Relaxed surfaces of BeZnGe2As4 (I-4)

Miller indices refer to the conventional cell with roughly a = 5.5 Å, c = 10.9 Å. A slab's termination, or an adsorbate's site, needn't be the most stable one. Unless it was free, the lattice is the bulk crystal's, which may come from another functional.

A (132) slab (28 As, 7 Be, 14 Ge and 7 Zn atoms), relaxed in r2SCAN+rVV10 with the first 24 atoms held:
56
Lattice="6.7455 0 0 2.2575 14.9195 0 0 0 24.3956" pbc="T T F"
As 2.265 2.813 10.3
As 1.171 6.358 10.293
As 6.644 10.128 10.396
As 5.676 13.933 10.471
Ge 6.745 2.035 10.78
Zn 5.623 5.765 10.78
Be 4.502 9.495 10.78
Ge 3.38 13.225 10.78
As 4.516 7.56 11.961
As 3.421 11.105 11.954
As 5.669 3.761 12.132
As 8.895 14.876 12.058
Ge 3.373 3.053 12.442
Ge 2.251 6.783 12.442
Zn 7.874 10.513 12.442
Be 6.752 14.242 12.442
As 3.414 0.933 13.615
As 6.766 12.308 13.623
As 2.142 4.704 13.719
As 7.92 8.509 13.793
Zn 1.122 0.341 14.103
Be 6.745 4.07 14.103
Ge 5.623 7.8 14.103
Ge 4.502 11.53 14.103
As 1.922 1.351 6.872
As 6.648 8.79 6.905
As 6.031 11.237 6.863
As 1.419 3.785 7.049
Ge 4.446 7.594 7.295
Zn 3.807 11.278 7.822
Be 0.308 0.358 7.929
Ge 5.989 3.782 7.915
As 4.422 5.454 8.634
As 2.343 13.071 8.564
As 5.448 1.598 8.744
As 3.368 9.157 8.847
Zn 3.072 0.944 8.979
Be 2.257 4.709 9.086
Ge 7.805 8.505 9.083
Ge 6.773 12.138 9.054
As 6.756 2.165 15.292
As 5.617 5.665 15.278
As 4.26 9.411 15.365
As 3.319 13.211 15.402
Ge 4.453 1.406 15.788
Zn 3.287 5.119 15.904
Be 2.067 8.794 15.88
Ge 7.761 12.467 15.886
Be 4.934 13.73 16.665
Ge 7.484 5.596 16.83
Zn 6.058 9.863 16.778
Ge 1.12 3.146 17.224
As 3.53 3.071 17.303
As 2.435 7.069 17.31
As 8.178 10.524 17.29
As 6.876 14.328 17.262
